Relaxed structures from a DFT study of a Ge vacancy near the interface of pseudomorphic Si0.5Ge0.5 on Si(001)

They can include metastable forms and reference structures, such as a clean host or a free molecule. Learned potentials proposed many of the starting structures, and made any amorphous part.

A periodic cell (Ge59Si180), relaxed in r2SCAN:
239
Lattice="12.174 0 0 0 12.174 0 0 0 33.1968" pbc="T T T"
Ge 7.909 0.595 0.703
Si 11.589 1.819 0.69
Si 3.045 3.025 0.743
Si 6.672 4.268 0.685
Ge 10.341 5.471 0.678
Ge 1.835 6.672 0.726
Si 5.465 7.966 0.693
Ge 9.116 9.164 0.711
Ge 0.63 10.314 0.71
Si 4.27 11.572 0.738
Ge 0.025 0.02 2.123
Si 3.654 1.209 2.121
Ge 7.252 2.454 2.118
Ge 10.996 3.632 2.112
Si 2.419 4.821 2.125
Ge 6.072 6.116 2.062
Ge 9.78 7.317 2.136
Si 1.233 8.5 2.13
Si 4.898 9.759 2.103
Si 8.479 10.96 2.137
Si 1.867 0.609 3.523
Si 5.446 1.793 3.525
Ge 9.124 3.05 3.531
Si 0.629 4.261 3.528
Ge 4.234 5.481 3.515
Ge 7.889 6.743 3.536
Si 11.635 7.881 3.512
Ge 3.068 9.14 3.514
Si 6.682 10.359 3.523
Ge 10.316 11.558 3.516
Ge 1.228 2.426 4.943
Ge 4.878 3.623 4.95
Si 0.029 6.077 4.885
Si 3.654 7.306 4.925
Si 7.282 8.569 4.925
Ge 10.986 9.692 4.902
Si 2.476 10.99 4.904
Si 6.072 12.17 4.905
Ge 9.722 1.217 4.992
Ge 8.489 4.889 4.964
Si 7.842 0.621 6.326
Ge 10.387 5.515 6.327
Ge 1.842 6.658 6.324
Ge 5.473 7.907 6.33
Ge 9.126 9.103 6.341
Ge 0.653 10.384 6.31
Si 4.264 11.592 6.291
Si 11.577 1.819 6.37
Si 3.048 3.055 6.36
Si 6.696 4.225 6.372
Si 0.023 0.002 7.731
Ge 3.659 1.223 7.747
Si 7.271 2.409 7.727
Si 10.972 3.662 7.678
Si 2.462 4.836 7.745
Ge 4.85 9.791 7.738
Ge 8.555 11.014 7.732
Ge 6.083 6.041 7.788
Si 9.722 7.292 7.778
Ge 1.202 8.514 7.757
Si 1.788 0.643 9.134
Ge 9.17 2.982 9.071
Ge 0.602 4.225 9.13
Si 10.413 11.583 9.127
Si 5.486 1.867 9.158
Si 4.219 5.436 9.171
Si 7.937 6.671 9.154
Ge 11.526 7.905 9.219
Ge 3.016 9.178 9.211
Ge 6.726 10.377 9.17
Si 0.891 2.308 10.531
Si 4.702 3.595 10.547
Ge 8.501 4.803 10.525
Si 2.418 11.07 10.545
Ge 6.255 0.113 10.587
Ge 10.199 1.321 10.562
Si 0.005 6.033 10.572
Ge 3.638 7.272 10.592
Ge 7.335 8.49 10.577
Si 10.942 9.802 10.559
Si 2.801 3.005 11.923
Ge 6.604 4.166 11.947
Ge 4.284 11.663 11.94
Si 8.199 0.671 11.973
Ge 10.429 5.198 11.979
Si 1.765 6.71 11.97
Si 5.49 7.884 11.966
Si 9.181 9.115 11.962
Ge 0.522 10.658 11.969
Si 3.603 1.293 13.338
Si 2.369 4.87 13.348
Ge 9.743 7.19 13.339
Ge 1.162 8.637 13.314
Ge 4.892 9.751 13.319
Si 8.621 10.962 13.341
Si 12.003 0.421 13.412
Si 7.377 2.392 13.365
Ge 11.104 3.173 13.421
Ge 6.05 6.056 13.393
Ge 5.478 1.834 14.738
Ge 6.752 10.396 14.735
Ge 1.792 0.657 14.75
Si 9.131 3.028 14.792
Si 0.614 4.229 14.768
Si 4.19 5.442 14.761
Si 7.915 6.637 14.766
Ge 11.537 7.947 14.783
Ge 3.048 9.106 14.762
Si 10.365 11.599 14.776
Ge 7.325 8.494 16.149
Si 6.07 0.007 16.171
Ge 9.678 1.202 16.214
Ge 1.258 2.486 16.243
Si 4.872 3.674 16.154
Si 8.535 4.854 16.155
Ge 12.171 6.061 16.171
Si 3.639 7.255 16.155
Si 10.946 9.789 16.174
Ge 2.414 10.96 16.184
Si 6.699 4.267 17.517
Si 5.453 7.894 17.522
Si 9.146 9.15 17.55
Si 7.846 0.594 17.591
Si 11.552 1.833 17.577
Si 3.114 3.064 17.595
Si 10.321 5.466 17.556
Si 1.845 6.687 17.557
Si 0.574 10.348 17.567
Si 4.272 11.575 17.552
Si 12.163 0.006 18.927
Si 3.673 1.217 18.932
Si 7.28 2.449 18.916
Si 10.943 3.655 18.929
Si 2.455 4.879 18.935
Si 6.088 6.087 18.897
Si 9.743 7.311 18.905
Si 1.21 8.515 18.909
Si 4.862 9.726 18.893
Si 8.499 10.947 18.927
Si 1.827 0.611 20.274
Si 5.48 1.833 20.3
Si 9.114 3.045 20.28
Si 0.61 4.263 20.274
Si 4.276 5.488 20.288
Si 7.91 6.704 20.263
Si 11.565 7.906 20.275
Si 3.038 9.132 20.266
Si 6.678 10.33 20.279
Si 10.332 11.568 20.28
Si 9.727 1.219 21.641
Si 1.215 2.436 21.636
Si 8.514 4.878 21.634
Si 0.001 6.085 21.64
Si 3.655 7.314 21.639
Si 7.298 8.515 21.642
Si 10.951 9.737 21.632
Si 2.434 10.957 21.634
Si 6.087 12.168 21.64
Si 4.867 3.659 21.653
Si 7.91 0.603 23.004
Si 11.56 1.828 22.995
Si 3.037 3.048 23.002
Si 6.696 4.266 23.005
Si 10.344 5.479 22.996
Si 1.827 6.699 22.998
Si 5.476 7.914 23.006
Si 9.128 9.128 22.998
Si 0.605 10.349 22.993
Si 4.258 11.566 22.998
Si 12.17 0.002 24.356
Si 3.649 1.22 24.358
Si 7.304 2.434 24.36
Si 10.953 3.654 24.359
Si 2.431 4.873 24.362
Si 6.084 6.088 24.367
Si 9.738 7.303 24.36
Si 1.214 8.525 24.357
Si 4.869 9.742 24.361
Si 8.522 10.953 24.363
Si 1.823 0.613 25.717
Si 5.476 1.827 25.718
Si 9.13 3.041 25.722
Si 0.604 4.267 25.721
Si 4.258 5.477 25.724
Si 7.914 6.695 25.724
Si 11.563 7.916 25.721
Si 3.041 9.133 25.718
Si 6.694 10.347 25.722
Si 10.347 11.565 25.722
Si 6.086 0.001 27.079
Si 9.74 1.217 27.085
Si 1.216 2.441 27.08
Si 4.87 3.65 27.083
Si 8.521 4.866 27.084
Si 12.171 6.091 27.085
Si 3.647 7.306 27.078
Si 7.303 8.521 27.083
Si 10.955 9.741 27.085
Si 2.433 10.961 27.076
Si 7.909 0.609 28.442
Si 11.569 1.828 28.444
Si 3.043 3.046 28.442
Si 6.696 4.255 28.446
Si 10.346 5.477 28.446
Si 1.825 6.701 28.445
Si 5.474 7.908 28.437
Si 9.127 9.133 28.446
Si 0.612 10.354 28.439
Si 4.258 11.568 28.438
Si 0.013 0.005 29.805
Si 3.65 1.219 29.802
Si 7.3 2.428 29.811
Si 10.96 3.651 29.808
Si 2.439 4.874 29.804
Si 6.08 6.082 29.801
Si 9.731 7.303 29.804
Si 1.218 8.533 29.802
Si 4.868 9.736 29.79
Si 8.52 10.962 29.807
Si 1.838 0.608 31.177
Si 5.466 1.828 31.173
Si 9.131 3.035 31.164
Si 0.619 4.255 31.164
Si 4.26 5.479 31.175
Si 7.9 6.695 31.163
Si 11.562 7.919 31.153
Si 3.049 9.135 31.162
Si 6.685 10.35 31.156
Si 10.357 11.573 31.156
Si 9.768 1.22 32.528
Si 1.236 2.437 32.542
Si 4.847 3.649 32.545
Si 8.485 4.854 32.511
Si 0.006 6.091 32.496
Si 3.668 7.319 32.525
Si 7.28 8.524 32.516
Si 10.957 9.747 32.506
Si 2.475 10.96 32.535
Si 6.058 12.165 32.522

A periodic cell (Ge59Si180, charge +1, net moment 1 μB), relaxed in r2SCAN:
239
Lattice="12.174 0 0 0 12.174 0 0 0 33.1968" pbc="T T T"
Ge 7.912 0.593 0.703
Si 11.593 1.818 0.69
Si 3.049 3.024 0.744
Si 6.676 4.267 0.686
Ge 10.344 5.469 0.678
Ge 1.837 6.67 0.726
Si 5.466 7.964 0.694
Ge 9.117 9.162 0.71
Ge 0.632 10.312 0.709
Si 4.272 11.571 0.738
Ge 0.027 0.02 2.125
Si 3.656 1.208 2.123
Ge 7.254 2.453 2.119
Ge 10.999 3.632 2.113
Si 2.421 4.821 2.126
Ge 6.074 6.115 2.064
Ge 9.781 7.316 2.138
Si 1.232 8.499 2.132
Si 4.898 9.758 2.106
Si 8.48 10.959 2.139
Si 1.87 0.606 3.524
Si 5.45 1.79 3.528
Ge 9.128 3.047 3.531
Si 0.634 4.259 3.531
Ge 4.238 5.479 3.519
Ge 7.893 6.74 3.54
Si 11.636 7.879 3.516
Ge 3.068 9.138 3.517
Si 6.684 10.358 3.525
Ge 10.318 11.556 3.515
Ge 1.23 2.425 4.946
Si 0.029 6.074 4.892
Si 3.653 7.304 4.928
Si 7.282 8.569 4.929
Ge 10.987 9.693 4.907
Si 2.477 10.99 4.909
Si 6.076 12.169 4.91
Ge 9.726 1.216 4.997
Ge 4.88 3.62 4.954
Ge 8.49 4.885 4.969
Si 7.847 0.619 6.331
Ge 10.389 5.507 6.335
Ge 1.843 6.655 6.33
Ge 5.475 7.904 6.333
Ge 9.13 9.101 6.346
Ge 0.654 10.383 6.316
Si 4.267 11.59 6.294
Si 11.581 1.815 6.374
Si 3.049 3.052 6.366
Si 6.7 4.222 6.38
Si 0.024 0.004 7.742
Si 7.274 2.405 7.736
Si 10.975 3.654 7.69
Ge 4.849 9.788 7.74
Ge 8.556 11.013 7.742
Ge 3.663 1.221 7.751
Si 2.464 4.834 7.751
Ge 6.082 6.04 7.791
Si 9.72 7.288 7.782
Ge 1.202 8.512 7.762
Si 1.793 0.638 9.143
Ge 9.173 2.978 9.086
Ge 0.604 4.223 9.141
Si 10.417 11.576 9.137
Si 5.488 1.863 9.163
Si 4.223 5.435 9.175
Si 7.937 6.67 9.158
Ge 11.528 7.901 9.221
Ge 3.019 9.174 9.214
Ge 6.725 10.371 9.173
Si 0.929 2.316 10.544
Si 4.714 3.597 10.549
Ge 8.501 4.805 10.53
Si 2.418 11.062 10.549
Ge 6.243 0.105 10.588
Ge 10.174 1.305 10.584
Si 0.007 6.034 10.577
Ge 3.64 7.271 10.595
Ge 7.332 8.487 10.58
Si 10.941 9.793 10.564
Si 2.824 3.01 11.93
Ge 4.281 11.656 11.944
Si 8.179 0.659 11.977
Ge 6.609 4.166 11.953
Ge 10.429 5.207 11.982
Si 1.771 6.708 11.973
Si 5.492 7.881 11.97
Si 9.179 9.112 11.964
Ge 0.527 10.643 11.971
Si 3.608 1.291 13.339
Ge 9.74 7.192 13.341
Ge 1.164 8.63 13.318
Ge 4.891 9.746 13.322
Si 8.613 10.956 13.343
Si 12.002 0.415 13.395
Si 7.372 2.388 13.365
Ge 11.102 3.176 13.408
Si 2.375 4.871 13.35
Ge 6.051 6.055 13.395
Ge 1.791 0.657 14.742
Ge 5.479 1.831 14.742
Ge 6.75 10.39 14.739
Si 9.131 3.024 14.784
Si 0.617 4.227 14.76
Si 4.194 5.441 14.764
Si 7.916 6.635 14.768
Ge 11.539 7.946 14.783
Ge 3.051 9.103 14.765
Si 10.363 11.599 14.768
Si 6.07 0.004 16.171
Ge 9.68 1.201 16.209
Ge 1.253 2.484 16.237
Si 4.872 3.672 16.154
Si 8.536 4.851 16.151
Ge 12.168 6.057 16.168
Si 3.64 7.253 16.157
Ge 7.324 8.491 16.151
Si 10.946 9.79 16.168
Ge 2.411 10.959 16.178
Si 6.701 4.263 17.515
Si 5.454 7.891 17.525
Si 9.148 9.149 17.547
Si 4.271 11.574 17.55
Si 7.848 0.592 17.589
Si 11.551 1.831 17.575
Si 3.112 3.06 17.59
Si 10.321 5.462 17.554
Si 1.845 6.684 17.554
Si 0.574 10.347 17.564
Si 12.161 0.004 18.925
Si 3.669 1.215 18.93
Si 7.28 2.447 18.915
Si 10.941 3.652 18.928
Si 2.452 4.875 18.933
Si 6.088 6.084 18.896
Si 9.743 7.31 18.902
Si 1.208 8.513 18.905
Si 4.859 9.725 18.892
Si 8.499 10.946 18.925
Si 1.826 0.608 20.274
Si 5.479 1.83 20.298
Si 9.114 3.043 20.279
Si 0.609 4.26 20.274
Si 4.276 5.484 20.285
Si 7.911 6.702 20.261
Si 11.565 7.904 20.273
Si 3.037 9.129 20.264
Si 6.678 10.33 20.277
Si 10.332 11.566 20.279
Si 9.726 1.217 21.64
Si 1.214 2.434 21.636
Si 8.514 4.876 21.633
Si 0 6.084 21.639
Si 3.653 7.311 21.637
Si 7.297 8.514 21.64
Si 10.95 9.736 21.631
Si 2.432 10.955 21.632
Si 6.086 12.166 21.639
Si 4.866 3.657 21.651
Si 7.909 0.601 23.004
Si 11.56 1.826 22.995
Si 3.036 3.046 23.002
Si 6.696 4.265 23.004
Si 10.344 5.477 22.995
Si 1.827 6.697 22.997
Si 5.475 7.912 23.004
Si 9.127 9.126 22.997
Si 0.604 10.347 22.993
Si 4.257 11.564 22.997
Si 12.169 0 24.356
Si 3.648 1.218 24.357
Si 7.303 2.433 24.36
Si 10.952 3.652 24.358
Si 2.43 4.872 24.362
Si 6.083 6.087 24.366
Si 9.737 7.302 24.36
Si 1.214 8.523 24.357
Si 4.867 9.741 24.36
Si 8.521 10.952 24.362
Si 1.823 0.611 25.716
Si 5.476 1.825 25.717
Si 9.13 3.04 25.721
Si 0.604 4.265 25.721
Si 4.258 5.475 25.723
Si 7.913 6.693 25.724
Si 11.563 7.914 25.721
Si 3.041 9.131 25.718
Si 6.694 10.345 25.721
Si 10.347 11.563 25.722
Si 6.085 0 27.078
Si 9.739 1.216 27.085
Si 1.216 2.439 27.079
Si 4.869 3.649 27.082
Si 8.521 4.865 27.084
Si 12.171 6.09 27.085
Si 3.647 7.304 27.078
Si 7.303 8.52 27.083
Si 10.954 9.74 27.085
Si 2.433 10.96 27.076
Si 7.91 0.607 28.441
Si 11.57 1.827 28.443
Si 3.044 3.045 28.441
Si 6.696 4.253 28.445
Si 10.347 5.476 28.445
Si 1.825 6.699 28.445
Si 5.474 7.906 28.436
Si 9.127 9.131 28.446
Si 0.612 10.353 28.439
Si 4.259 11.566 28.438
Si 0.013 0.004 29.805
Si 3.651 1.219 29.802
Si 7.3 2.427 29.811
Si 10.96 3.65 29.807
Si 2.439 4.874 29.803
Si 6.08 6.081 29.8
Si 9.731 7.302 29.804
Si 1.218 8.532 29.802
Si 4.868 9.736 29.79
Si 8.52 10.961 29.807
Si 1.84 0.607 31.177
Si 5.468 1.827 31.173
Si 9.133 3.034 31.164
Si 0.622 4.253 31.164
Si 4.262 5.478 31.174
Si 7.901 6.694 31.162
Si 11.563 7.917 31.152
Si 3.05 9.134 31.161
Si 6.686 10.348 31.156
Si 10.358 11.572 31.155
Si 9.77 1.22 32.529
Si 1.239 2.436 32.542
Si 4.849 3.649 32.546
Si 8.486 4.854 32.511
Si 0.008 6.091 32.495
Si 3.669 7.319 32.525
Si 7.28 8.522 32.516
Si 10.958 9.746 32.506
Si 2.476 10.959 32.536
Si 6.059 12.164 32.522

A periodic cell (Ge59Si180, charge +2), relaxed in r2SCAN:
239
Lattice="12.174 0 0 0 12.174 0 0 0 33.1968" pbc="T T T"
Ge 7.913 0.593 0.701
Si 11.596 1.818 0.688
Si 3.052 3.023 0.744
Si 6.679 4.266 0.686
Ge 10.346 5.469 0.676
Ge 1.839 6.67 0.726
Si 5.466 7.964 0.693
Ge 9.117 9.161 0.708
Ge 0.632 10.311 0.708
Si 4.273 11.57 0.738
Ge 0.029 0.021 2.125
Si 3.658 1.208 2.125
Ge 7.256 2.454 2.119
Ge 11.001 3.633 2.113
Si 2.422 4.822 2.125
Ge 6.075 6.117 2.065
Ge 9.781 7.317 2.138
Si 1.231 8.499 2.133
Si 4.897 9.758 2.108
Si 8.481 10.959 2.139
Si 1.873 0.605 3.525
Si 5.455 1.789 3.53
Ge 9.132 3.046 3.531
Si 0.638 4.258 3.533
Ge 4.242 5.477 3.522
Ge 7.897 6.738 3.542
Si 11.637 7.877 3.518
Ge 3.069 9.137 3.519
Si 6.686 10.357 3.525
Ge 10.321 11.556 3.514
Ge 1.233 2.424 4.948
Si 0.029 6.073 4.896
Si 3.652 7.302 4.929
Si 7.282 8.569 4.931
Ge 10.988 9.694 4.91
Si 2.478 10.99 4.913
Si 6.08 12.169 4.913
Ge 9.73 1.216 5
Ge 4.883 3.619 4.957
Ge 8.492 4.883 4.973
Si 7.854 0.618 6.335
Ge 10.392 5.5 6.342
Ge 1.845 6.654 6.335
Ge 5.477 7.902 6.334
Ge 9.134 9.098 6.348
Ge 0.656 10.384 6.321
Si 4.271 11.589 6.295
Si 11.585 1.814 6.377
Si 3.052 3.051 6.37
Si 6.704 4.22 6.386
Si 0.026 0.006 7.75
Si 7.278 2.404 7.743
Si 10.98 3.648 7.701
Ge 4.849 9.787 7.739
Ge 8.556 11.011 7.747
Ge 3.667 1.221 7.754
Si 2.466 4.834 7.756
Ge 6.082 6.041 7.792
Si 9.72 7.285 7.784
Ge 1.203 8.512 7.765
Si 1.799 0.634 9.149
Ge 9.178 2.976 9.1
Si 10.422 11.571 9.144
Si 5.491 1.862 9.166
Ge 0.607 4.221 9.15
Si 4.227 5.435 9.179
Si 7.938 6.67 9.161
Ge 11.531 7.897 9.221
Ge 3.024 9.171 9.216
Ge 6.726 10.367 9.174
Ge 8.502 4.807 10.534
Ge 6.233 0.098 10.586
Ge 10.147 1.288 10.603
Si 0.967 2.324 10.555
Si 4.727 3.6 10.55
Si 0.01 6.035 10.581
Ge 3.642 7.271 10.597
Ge 7.33 8.485 10.582
Si 10.94 9.785 10.567
Si 2.418 11.057 10.551
Si 2.846 3.016 11.936
Ge 4.279 11.652 11.947
Si 8.159 0.648 11.982
Ge 6.615 4.168 11.957
Ge 10.43 5.216 11.983
Si 1.776 6.707 11.975
Si 5.494 7.88 11.973
Si 9.178 9.111 11.965
Ge 0.531 10.633 11.971
Si 3.613 1.29 13.34
Ge 9.738 7.195 13.343
Ge 1.166 8.626 13.32
Ge 4.89 9.745 13.323
Si 8.607 10.952 13.344
Si 11.999 0.413 13.375
Si 7.369 2.386 13.366
Ge 11.102 3.183 13.395
Si 2.382 4.874 13.352
Ge 6.052 6.056 13.397
Ge 1.789 0.66 14.732
Ge 5.479 1.83 14.746
Ge 6.748 10.386 14.743
Si 9.132 3.022 14.778
Si 0.62 4.229 14.754
Si 4.197 5.443 14.767
Si 7.917 6.635 14.768
Ge 11.54 7.946 14.782
Ge 3.054 9.102 14.767
Si 10.363 11.602 14.758
Si 8.536 4.851 16.147
Si 6.069 0.003 16.17
Ge 9.681 1.202 16.203
Ge 1.247 2.485 16.231
Si 4.87 3.672 16.155
Ge 12.165 6.056 16.164
Si 3.64 7.254 16.158
Ge 7.321 8.49 16.153
Si 10.946 9.793 16.162
Ge 2.407 10.962 16.172
Si 6.702 4.262 17.513
Si 5.454 7.892 17.526
Si 9.149 9.151 17.543
Si 4.269 11.576 17.547
Si 7.85 0.592 17.585
Si 11.55 1.831 17.572
Si 3.11 3.06 17.586
Si 10.32 5.461 17.551
Si 1.844 6.683 17.552
Si 0.573 10.349 17.56
Si 12.159 0.005 18.922
Si 3.665 1.215 18.927
Si 7.279 2.447 18.912
Si 10.94 3.653 18.927
Si 2.447 4.875 18.93
Si 6.088 6.083 18.895
Si 9.742 7.311 18.898
Si 1.205 8.514 18.901
Si 4.856 9.727 18.89
Si 8.498 10.947 18.922
Si 1.824 0.609 20.273
Si 5.478 1.831 20.295
Si 9.113 3.043 20.278
Si 0.607 4.261 20.273
Si 4.275 5.482 20.282
Si 7.911 6.703 20.259
Si 11.564 7.904 20.271
Si 3.036 9.129 20.262
Si 6.677 10.332 20.275
Si 10.332 11.566 20.278
Si 9.724 1.219 21.639
Si 1.211 2.435 21.635
Si 4.863 3.657 21.649
Si 8.512 4.878 21.631
Si 12.172 6.085 21.638
Si 3.65 7.311 21.634
Si 7.294 8.515 21.637
Si 10.947 9.736 21.63
Si 2.429 10.955 21.631
Si 6.083 12.168 21.637
Si 7.907 0.602 23.003
Si 11.558 1.826 22.994
Si 3.035 3.046 23
Si 6.694 4.266 23.002
Si 10.343 5.478 22.994
Si 1.826 6.697 22.996
Si 5.474 7.912 23.002
Si 9.126 9.127 22.995
Si 0.602 10.347 22.992
Si 4.256 11.564 22.995
Si 12.166 0.001 24.355
Si 3.645 1.219 24.356
Si 7.3 2.435 24.358
Si 10.95 3.654 24.357
Si 2.428 4.873 24.361
Si 6.08 6.088 24.365
Si 9.734 7.304 24.359
Si 1.211 8.524 24.357
Si 4.864 9.742 24.359
Si 8.518 10.953 24.361
Si 1.821 0.612 25.716
Si 5.475 1.826 25.716
Si 9.129 3.04 25.72
Si 0.603 4.265 25.72
Si 4.256 5.476 25.722
Si 7.912 6.693 25.722
Si 11.561 7.915 25.72
Si 3.039 9.132 25.717
Si 6.692 10.345 25.72
Si 10.345 11.564 25.721
Si 6.083 0.002 27.077
Si 9.737 1.218 27.084
Si 1.214 2.441 27.078
Si 4.867 3.65 27.081
Si 8.518 4.866 27.083
Si 12.168 6.091 27.084
Si 3.644 7.306 27.078
Si 7.3 8.521 27.082
Si 10.952 9.742 27.084
Si 2.431 10.962 27.075
Si 7.909 0.607 28.44
Si 11.569 1.827 28.442
Si 3.043 3.045 28.44
Si 6.695 4.254 28.444
Si 10.346 5.476 28.444
Si 1.824 6.7 28.443
Si 5.473 7.907 28.435
Si 9.126 9.132 28.444
Si 0.61 10.353 28.438
Si 4.258 11.567 28.436
Si 0.012 0.006 29.804
Si 3.65 1.221 29.801
Si 7.299 2.429 29.81
Si 10.959 3.652 29.806
Si 2.438 4.875 29.802
Si 6.078 6.082 29.799
Si 9.729 7.303 29.802
Si 1.216 8.533 29.801
Si 4.866 9.737 29.789
Si 8.518 10.963 29.805
Si 1.84 0.606 31.176
Si 5.469 1.827 31.172
Si 9.134 3.034 31.162
Si 0.623 4.253 31.162
Si 4.262 5.478 31.173
Si 7.9 6.694 31.16
Si 11.562 7.917 31.151
Si 3.049 9.134 31.16
Si 6.685 10.349 31.154
Si 10.358 11.572 31.154
Si 9.77 1.221 32.528
Si 1.24 2.437 32.542
Si 4.849 3.65 32.545
Si 8.486 4.855 32.509
Si 0.008 6.092 32.494
Si 3.668 7.32 32.523
Si 7.279 8.523 32.515
Si 10.957 9.747 32.505
Si 2.476 10.96 32.536
Si 6.059 12.165 32.522
